Relaxed surfaces of Sc5GeSe5 (C2/m)

Miller indices refer to the conventional cell with roughly a = 12.2 Å, b = 5.5 Å, c = 7.7 Å, beta = 108.3°. A slab's termination, or an adsorbate's site, needn't be the most stable one. Unless it was free, the lattice is the bulk crystal's, which may come from another functional.

A (20-1) slab (2 Ge, 10 Sc and 10 Se atoms), relaxed in r2SCAN with the first 11 atoms held:
22
Lattice="5.4492 0 0 2.7246 8.1737 0 0 0 23.179" pbc="T T F"
Sc 2.725 0.052 10.157
Se 2.725 2.714 10.215
Se 5.449 5.473 10.199
Se 2.725 8.13 10.232
Sc 2.725 5.377 10.274
Se 2.725 0.001 12.912
Sc 2.725 2.748 12.905
Ge 2.725 5.429 12.943
Sc 5.449 5.429 12.943
Se 5.449 2.682 12.974
Sc 2.725 8.109 12.981
Se 5.449 2.771 7.086
Se 2.725 5.444 7.407
Ge 5.449 8.172 7.38
Sc 5.449 0.071 7.6
Sc 2.725 2.659 7.632
Sc 5.449 5.494 7.617
Sc 2.725 5.511 15.52
Sc 5.449 2.582 15.562
Se 2.725 2.797 15.704
Se 2.725 8.163 15.665
Se 5.449 5.275 15.76

A (001) slab (4 Ge, 20 Sc and 20 Se atoms), relaxed in r2SCAN:
44
Lattice="6.6874 0 0 -2.2472 9.9529 0 0 0 29.5028" pbc="T T F"
Se 2.118 2.038 7.435
Se 5.511 0.42 8.602
Se 1.033 5.593 8.607
Sc 0.154 2.899 8.711
Sc 2.088 8.019 8.961
Sc 3.256 1.558 9.64
Se 4.516 4.009 9.816
Se -0.081 8.941 9.927
Sc -1.046 6.42 10.099
Sc 6.628 0.021 11.098
Ge 1.131 2.48 11.099
Sc 2.249 4.968 11.069
Ge 3.371 7.443 11.112
Se 4.387 1.027 12.236
Sc 5.639 3.423 12.327
Se 0.027 5.951 12.427
Sc 1.199 8.442 12.396
Sc 2.189 2.002 13.519
Se 3.374 4.459 13.504
Se -1.094 9.439 13.529
Sc 4.414 6.985 13.568
Se -0.022 2.953 14.733
Se 2.24 7.991 14.77
Sc 4.491 3.959 15.935
Se 3.312 1.505 15.974
Se -1.156 6.485 15.999
Sc 0.029 8.942 15.984
Sc 1.02 2.502 17.107
Se 2.191 4.993 17.076
Sc 3.267 7.521 17.176
Se -2.169 9.917 17.267
Sc 4.525 0.971 18.404
Ge 5.535 3.501 18.39
Sc -0.031 5.976 18.433
Ge 1.087 8.464 18.404
Sc 3.264 4.524 19.404
Se 2.3 2.003 19.576
Se 4.39 6.935 19.687
Sc -1.037 9.387 19.862
Sc 0.13 2.925 20.542
Sc 2.064 8.045 20.792
Se 5.642 0.572 20.901
Se 1.185 5.351 20.896
Se 0.101 8.906 22.068
